Relaxed structures from a DFT study of interstitial H in amorphous Ga-Zn oxide (Ga:Zn = 2:1)

They can include metastable forms and reference structures, such as a clean host or a free molecule. Learned potentials proposed many of the starting structures, and made any amorphous part.

A periodic cell (Ga48HO96Zn24, charge -1), relaxed in r2SCAN:
169
Lattice="12.7739 0 0 0 12.7739 0 0 0 12.7739" pbc="T T T"
Ga 8.943 1.662 0.103
Ga 0.904 4.494 0.138
Ga 4.572 11.734 0.306
O 7.097 4.952 0.394
Ga 9.075 11.486 0.451
O 2.74 11.576 0.465
Ga 3.61 5.55 0.616
Ga 4.154 8.531 0.735
O 10.854 7.9 1.022
Zn 3.489 2.884 1.05
O 9.827 0.247 1.199
O 12.651 0.81 1.221
O 0.024 10.079 1.158
Ga 11.569 6.23 1.282
Ga 7.125 8.996 1.292
Ga 1.921 10.091 1.311
Zn 1.661 0.148 1.418
O 7.693 10.728 1.365
O 7.876 2.462 1.475
O 2.22 4.512 1.516
O 3.006 1.328 1.844
Ga 6.513 3.817 1.799
O 12.632 3.881 1.824
Zn 8.409 5.875 1.75
O 5.351 12.418 1.8
O 10.159 5.123 1.888
O 5.588 8.338 2.041
O 8.259 7.769 2.099
Ga 11.225 0.675 2.33
O 4.258 5.901 2.396
O 3.104 9 2.4
O 5.054 3.014 2.487
O 10.364 10.172 2.535
Ga 9.864 8.447 2.556
O 12.741 6.496 2.653
O 1.369 11.396 2.822
Ga 11.11 3.838 2.859
Ga 12.243 10.632 2.889
Zn 4.488 1.089 3.008
O 7.051 5.192 3.009
Ga 8.511 1.795 3.112
O 10.358 2.164 3.07
Ga 1.077 4.622 3.127
Ga 6.557 11.895 3.071
Zn 3.101 7.218 3.299
O 8.184 12.772 3.432
Zn 6.12 6.995 3.479
Zn 4.04 4.351 3.633
O 11.477 12.198 3.61
Zn 4.621 9.522 3.681
O 6.381 10.262 3.797
Zn 9.575 11.462 3.844
O 2.297 3.438 3.978
O 10.296 7.414 4.066
Ga 12.17 7.397 4.138
O 12.673 9.245 4.13
O 1.914 6.029 4.183
O 5.562 0.253 4.413
O 12.068 4.292 4.372
Ga 2.167 11.871 4.409
O 7.668 2.623 4.467
O 4.518 7.628 4.691
Zn 7.145 4.44 4.832
O 2.837 0.741 4.886
O 7.37 7.723 4.921
O 3.54 10.715 4.869
O 5.175 4.509 5.261
O 9.141 10.345 5.317
Zn 7.014 1.077 5.418
Ga 2.012 2.377 5.411
Ga 8.958 7.022 5.423
Zn 7.273 9.676 5.385
O 0.761 11.601 5.591
O 8.679 5.193 5.786
O 0.266 1.841 5.851
Ga 1.347 5.951 5.9
O 12.673 7.12 5.882
Ga 0.315 9.781 5.864
Zn 4.37 0.254 6.099
Ga 12.041 3.54 6.091
Ga 4.373 7.066 6.42
Ga 12.646 0.164 6.493
O 10.334 2.747 6.486
O 0.984 4.301 6.519
O 8.217 0.248 6.621
Ga 4.886 3.321 6.608
Ga 3.566 10.264 6.65
O 10.857 12.573 6.61
O 1.858 9.343 6.748
O 3.165 2.761 6.84
Ga 10.143 10.819 6.763
O 5.653 1.598 6.889
O 6.125 10.426 6.923
O 9.665 7.727 6.983
O 11.716 9.889 7.036
O 2.663 6.576 7.051
Ga 9.66 1.171 7.192
Ga 9.383 4.3 7.264
O 11.246 4.885 7.402
O 4.192 8.725 7.429
Zn 11.452 7.112 7.476
O 3.395 11.896 7.501
O 5.736 6.751 7.633
Zn 7.356 11.692 7.775
O 6.027 3.88 7.938
Ga 6.047 8.78 8.003
Zn 2.144 3.807 8.145
Ga 2.088 8.085 8.116
Ga 8.448 8.646 8.105
O 8.973 10.495 8.16
O 8.435 2.737 8.272
O 0.347 12.658 8.291
Ga 6.57 2.067 8.551
Ga 6.6 5.463 8.591
O 8.467 5.479 8.623
O 0.226 8.012 8.595
O 0.502 3.059 8.838
Ga 2.078 12.063 8.832
Zn 12.54 9.927 8.899
O 10.205 0.938 9.045
O 6.983 0.301 9.146
Ga 12.111 4.479 9.073
O 3.347 4.623 9.473
O 11.076 6.395 9.476
O 1.649 10.392 9.488
Ga 11.665 12.682 9.572
Ga 9.492 2.457 9.801
O 0.66 5.63 9.83
O 2.71 7.714 9.839
O 11.214 10.956 9.771
O 2.542 0.691 9.918
O 9.034 8.282 9.85
O 5.382 8.813 9.861
Ga 9.336 6.495 9.959
H 4.489 8.41 9.955
O 5.499 2.333 10.07
O 10.78 3.695 10.09
Zn 1.091 1.947 10.25
Ga 2.436 5.928 10.346
Ga 12.518 7.18 10.264
Zn 9.488 10.199 10.331
Zn 4.299 0.941 10.394
O 6.368 5.287 10.503
Zn 4.686 3.948 10.688
O 7.491 10.688 10.662
Ga 6.99 12.464 10.865
O 12.428 0.735 10.984
Zn 1.902 9.241 11.006
O 8.31 2.686 11.252
Ga 6.322 9.477 11.316
O 12.597 8.616 11.358
Ga 7.708 4.4 11.492
O 9.139 5.562 11.534
O 5.262 12.538 11.553
Zn 10.688 4.377 11.936
O 8.335 0.09 12.046
O 0.839 2.889 12.02
O 2.155 5.703 12.121
Zn 6.258 6.547 12.186
O 7.186 8.22 12.327
O 10.122 10.315 12.274
O 12.145 5.557 12.449
Ga 12.225 1.757 12.489
O 4.466 6.984 12.534
O 4.433 4.015 12.612
O 10.584 2.573 12.719
O 2.447 8.896 12.742
O 5.11 9.974 12.662
Ga 11.579 9.293 12.761

A periodic cell (Ga48HO96Zn24, charge -1), relaxed in HSE06:
169
Lattice="12.7739 0 0 0 12.7739 0 0 0 12.7739" pbc="T T T"
Ga 11.588 9.287 0
Ga 8.944 1.657 0.101
Ga 0.898 4.492 0.142
Ga 4.585 11.727 0.312
O 7.093 4.939 0.384
Ga 9.077 11.481 0.445
O 2.758 11.571 0.485
Ga 3.602 5.543 0.607
Ga 4.163 8.528 0.738
O 10.866 7.892 1.026
Zn 3.475 2.892 1.05
O 9.826 0.24 1.197
O 12.654 0.807 1.214
O 0.039 10.069 1.167
Ga 11.57 6.22 1.296
Ga 7.13 8.98 1.273
Ga 1.934 10.087 1.316
Zn 1.667 0.144 1.427
O 7.715 10.699 1.353
O 7.882 2.454 1.472
O 2.213 4.505 1.511
Zn 8.412 5.864 1.742
O 3.02 1.319 1.833
Ga 6.527 3.811 1.794
O 12.633 3.886 1.84
O 5.383 12.419 1.789
O 10.164 5.119 1.907
O 5.6 8.33 2.035
O 8.271 7.761 2.076
Ga 11.229 0.668 2.318
O 4.243 5.89 2.383
O 3.115 8.995 2.398
O 5.064 3.015 2.461
Ga 9.868 8.436 2.549
O 10.382 10.151 2.542
O 12.73 6.497 2.666
O 1.374 11.393 2.829
Ga 11.115 3.833 2.87
Ga 12.251 10.622 2.89
Zn 4.522 1.096 2.97
O 7.054 5.186 2.999
Ga 8.524 1.777 3.099
O 10.365 2.157 3.055
Ga 1.082 4.615 3.13
Ga 6.55 11.899 3.091
Zn 3.111 7.204 3.299
O 8.185 12.761 3.422
Zn 6.137 7.009 3.481
Zn 4.054 4.342 3.625
O 11.482 12.19 3.59
Zn 4.608 9.518 3.699
O 6.362 10.268 3.802
Zn 9.584 11.452 3.829
O 2.3 3.44 3.984
O 10.295 7.419 4.067
Ga 12.165 7.401 4.144
O 12.677 9.245 4.141
O 1.904 6.025 4.179
O 5.562 0.262 4.409
O 12.066 4.279 4.381
Ga 2.16 11.875 4.415
O 7.69 2.608 4.451
O 4.518 7.619 4.694
Zn 7.165 4.422 4.815
O 2.826 0.737 4.902
O 7.383 7.73 4.915
O 3.521 10.716 4.888
O 5.199 4.464 5.24
O 9.146 10.366 5.319
Zn 7.016 1.085 5.419
Ga 2.015 2.376 5.412
Ga 8.96 7.021 5.423
Zn 7.281 9.689 5.379
O 0.757 11.607 5.596
O 8.682 5.195 5.789
O 0.273 1.847 5.868
Ga 1.343 5.949 5.893
O 12.668 7.11 5.88
Ga 0.308 9.793 5.865
Zn 4.365 0.256 6.099
Ga 12.043 3.542 6.097
Ga 4.364 7.103 6.432
Ga 12.649 0.17 6.502
O 10.338 2.756 6.5
O 0.976 4.312 6.528
O 8.22 0.271 6.632
Ga 4.892 3.317 6.606
O 10.86 12.584 6.613
Ga 3.521 10.271 6.665
O 3.167 2.779 6.83
O 1.837 9.346 6.77
Ga 10.144 10.832 6.762
O 5.653 1.598 6.891
O 6.16 10.435 6.932
O 2.652 6.6 7.036
O 9.663 7.727 6.98
O 11.716 9.911 7.033
Ga 9.668 1.179 7.194
Ga 9.383 4.306 7.267
O 11.245 4.882 7.414
O 4.202 8.751 7.416
Zn 11.442 7.091 7.472
O 3.382 11.898 7.513
O 5.723 6.756 7.633
Zn 7.379 11.702 7.787
O 6.022 3.882 7.936
Ga 6.051 8.804 7.998
Zn 2.146 3.812 8.143
Ga 2.047 8.071 8.119
Ga 8.457 8.649 8.106
O 8.986 10.493 8.159
O 8.431 2.752 8.279
O 0.342 12.664 8.297
Ga 6.569 2.068 8.551
Ga 6.592 5.467 8.579
O 8.457 5.489 8.615
O 0.197 8.021 8.595
Ga 2.07 12.07 8.846
O 0.514 3.072 8.857
Zn 12.538 9.95 8.893
O 10.207 0.951 9.043
Ga 12.113 4.478 9.079
O 6.984 0.307 9.159
O 3.332 4.643 9.477
O 11.064 6.392 9.484
O 1.635 10.408 9.502
Ga 11.658 12.689 9.574
Ga 9.489 2.464 9.798
O 0.646 5.648 9.83
O 2.688 7.716 9.829
O 9.035 8.276 9.847
O 11.208 10.967 9.774
O 2.546 0.69 9.925
H 4.485 8.44 9.94
O 5.369 8.849 9.851
Ga 9.327 6.49 9.956
O 5.481 2.331 10.052
O 10.78 3.695 10.085
Zn 1.091 1.944 10.261
Ga 12.498 7.19 10.256
Zn 9.496 10.186 10.342
Zn 4.31 0.921 10.397
Ga 2.417 5.934 10.353
O 6.371 5.28 10.492
Zn 4.679 3.95 10.671
O 7.495 10.686 10.674
Ga 6.997 12.459 10.869
O 12.423 0.738 10.982
Zn 1.891 9.232 11.008
O 8.313 2.686 11.249
Ga 6.317 9.48 11.312
O 12.595 8.604 11.368
Ga 7.701 4.393 11.485
O 9.129 5.55 11.521
O 5.272 12.529 11.559
Zn 10.684 4.372 11.93
O 8.337 0.088 12.049
O 0.833 2.888 12.03
O 2.14 5.706 12.125
Zn 6.239 6.533 12.172
O 7.165 8.209 12.31
O 10.14 10.314 12.283
Ga 12.223 1.752 12.487
O 12.136 5.539 12.47
O 4.456 6.981 12.54
O 4.409 4.016 12.591
O 10.581 2.561 12.706
O 2.464 8.91 12.742
O 5.121 9.972 12.669

A periodic cell (Ga48O96Zn24), relaxed in r2SCAN:
168
Lattice="12.7739 0 0 0 12.7739 0 0 0 12.7739" pbc="T T T"
Ga 8.995 1.657 0.122
Ga 0.887 4.531 0.146
O 7.088 4.933 0.354
Ga 4.66 11.692 0.355
O 2.824 11.597 0.46
Ga 3.61 5.555 0.574
Ga 9.148 11.47 0.583
Ga 4.212 8.553 0.705
O 10.878 7.945 0.944
Zn 3.498 2.878 1.006
O 0.071 10.086 1.096
O 12.69 0.83 1.211
Ga 11.532 6.263 1.231
Ga 7.098 9.015 1.198
Ga 1.964 10.096 1.233
O 9.863 0.275 1.268
Zn 1.712 0.166 1.365
O 7.927 2.439 1.501
O 2.232 4.561 1.502
O 7.742 10.718 1.475
Zn 8.394 5.898 1.695
Ga 6.558 3.787 1.76
O 12.654 3.855 1.818
O 3.013 1.364 1.874
O 10.149 5.138 1.855
O 5.38 12.375 1.879
O 8.27 7.792 2.004
O 5.614 8.373 2.074
O 3.107 8.985 2.346
Ga 11.295 0.712 2.359
O 5.093 2.991 2.436
O 4.298 5.89 2.387
Ga 9.865 8.494 2.441
O 10.371 10.23 2.451
O 12.737 6.49 2.578
O 1.373 11.41 2.748
Ga 11.115 3.872 2.823
Ga 12.274 10.655 2.806
Zn 4.54 1.085 2.988
O 7.103 5.135 2.977
Ga 8.56 1.771 3.14
O 10.406 2.186 3.098
Ga 1.091 4.663 3.083
Ga 6.595 11.863 3.143
Zn 3.092 7.207 3.244
Zn 6.066 6.895 3.383
O 8.219 12.752 3.498
Zn 4.097 4.329 3.59
O 11.528 12.196 3.61
Zn 4.641 9.478 3.664
Zn 9.635 11.463 3.838
O 2.319 3.508 3.967
O 10.313 7.451 3.951
O 6.332 10.314 4.021
Ga 12.188 7.408 4.056
O 12.658 9.265 4.051
O 1.862 6.079 4.154
Ga 2.171 11.858 4.318
O 5.606 0.277 4.45
O 12.059 4.335 4.353
O 7.796 2.543 4.578
O 4.519 7.601 4.631
O 2.88 0.711 4.787
Zn 7.218 4.367 4.788
O 7.377 7.586 4.808
O 3.506 10.687 4.81
O 5.26 4.438 5.197
Ga 2.08 2.318 5.282
Ga 9 6.947 5.258
Zn 7.446 9.476 5.276
O 9.214 10.361 5.338
Zn 7.104 0.974 5.485
O 0.814 11.593 5.57
O 8.802 5.143 5.675
O 0.329 1.843 5.758
O 12.636 7.166 5.819
Ga 0.257 9.78 5.785
Ga 1.309 5.985 5.871
Ga 12.104 3.498 5.999
Zn 4.381 0.268 6.057
Ga 4.365 7.174 6.376
Ga 12.717 0.179 6.463
O 10.456 2.819 6.648
Ga 4.933 3.282 6.551
O 0.897 4.378 6.592
Ga 3.323 10.272 6.577
O 10.91 12.689 6.6
O 8.295 0.091 6.712
O 3.187 2.739 6.731
O 1.773 9.259 6.675
Ga 10.204 10.957 6.738
O 9.596 7.75 6.831
O 5.692 1.565 6.898
O 2.672 6.603 6.985
O 11.735 9.979 7.018
Ga 9.466 4.386 7.235
Ga 9.649 1.212 7.263
O 4.248 8.863 7.267
O 6.989 9.646 7.337
Zn 11.384 7.17 7.428
O 3.424 11.896 7.431
O 11.211 5.109 7.544
O 5.696 6.825 7.685
O 5.963 3.882 7.942
Zn 2.158 3.72 8.049
Ga 8.591 8.779 7.959
Zn 7.557 11.585 8.015
Ga 1.958 8.023 8.069
O 8.41 2.578 8.248
O 9.263 10.486 8.31
O 0.437 12.7 8.252
Ga 5.764 8.622 8.371
O 8.436 5.309 8.545
O 0.124 8.013 8.507
Ga 6.554 2.031 8.563
Ga 6.575 5.461 8.56
O 0.549 2.942 8.818
Ga 2.151 12.067 8.818
Zn 12.58 9.964 8.872
Ga 12.155 4.318 8.976
O 10.252 0.93 9.1
O 6.913 0.224 9.188
O 7.805 7.87 9.348
O 1.722 10.361 9.37
O 3.148 4.547 9.496
O 10.601 7.349 9.519
Ga 11.809 0.014 9.563
O 2.534 7.599 9.747
Ga 9.476 2.457 9.801
O 0.342 5.659 9.848
Ga 9.033 6.547 9.849
O 2.64 0.682 9.901
O 11.403 11.061 9.865
O 10.734 3.753 10.002
O 5.177 9.149 9.953
O 5.511 2.346 10.078
Ga 12.297 7.288 10.184
Zn 1.246 1.972 10.313
Ga 2.198 5.873 10.306
Zn 4.386 0.894 10.448
Zn 9.62 10.609 10.392
O 6.324 5.266 10.46
Zn 4.606 3.955 10.62
O 7.641 10.71 10.649
Zn 2.084 9.181 10.88
Ga 7.049 12.456 10.939
O 12.555 0.783 11.002
Ga 6.396 9.46 11.206
O 8.307 2.663 11.253
O 12.678 8.644 11.317
O 9.065 5.564 11.405
Ga 7.654 4.363 11.455
O 5.352 12.563 11.649
Zn 10.647 4.415 11.854
O 0.899 2.926 12.029
O 8.423 0.065 12.085
O 2.103 5.736 12.1
Zn 6.258 6.566 12.075
O 7.242 8.207 12.254
O 10.158 10.353 12.287
O 12.099 5.535 12.436
Ga 12.273 1.804 12.493
O 4.383 4.014 12.55
O 4.501 6.978 12.566
O 10.608 2.591 12.653
O 2.562 8.965 12.651
Ga 11.648 9.318 12.679
O 5.32 9.972 12.754
